Relaxed structures from a DFT study of the gas-phase addition MoOCl4 + CH3OH → Mo(CH3O)(OH)Cl4

They can include metastable forms and fragments. Learned potentials proposed many of the starting structures.

A free molecule (1 C, 4 Cl, 4 H, 1 Mo and 2 O atoms, singlet), relaxed in ωB97X-D3(BJ):
12
pbc="F F F"
Mo 0.966 -0.225 0.14
C -1.756 0.538 -0.983
H -2.339 -0.311 -0.595
H -2.024 0.755 -2.027
H -1.902 1.424 -0.345
O -0.39 0.195 -0.952
Cl 1.643 -2.025 -1.074
Cl -0.669 -1.533 1.225
Cl 0.312 1.685 1.317
Cl 2.611 0.986 -0.848
O 1.943 -0.652 1.627
H 1.605 -0.836 2.514
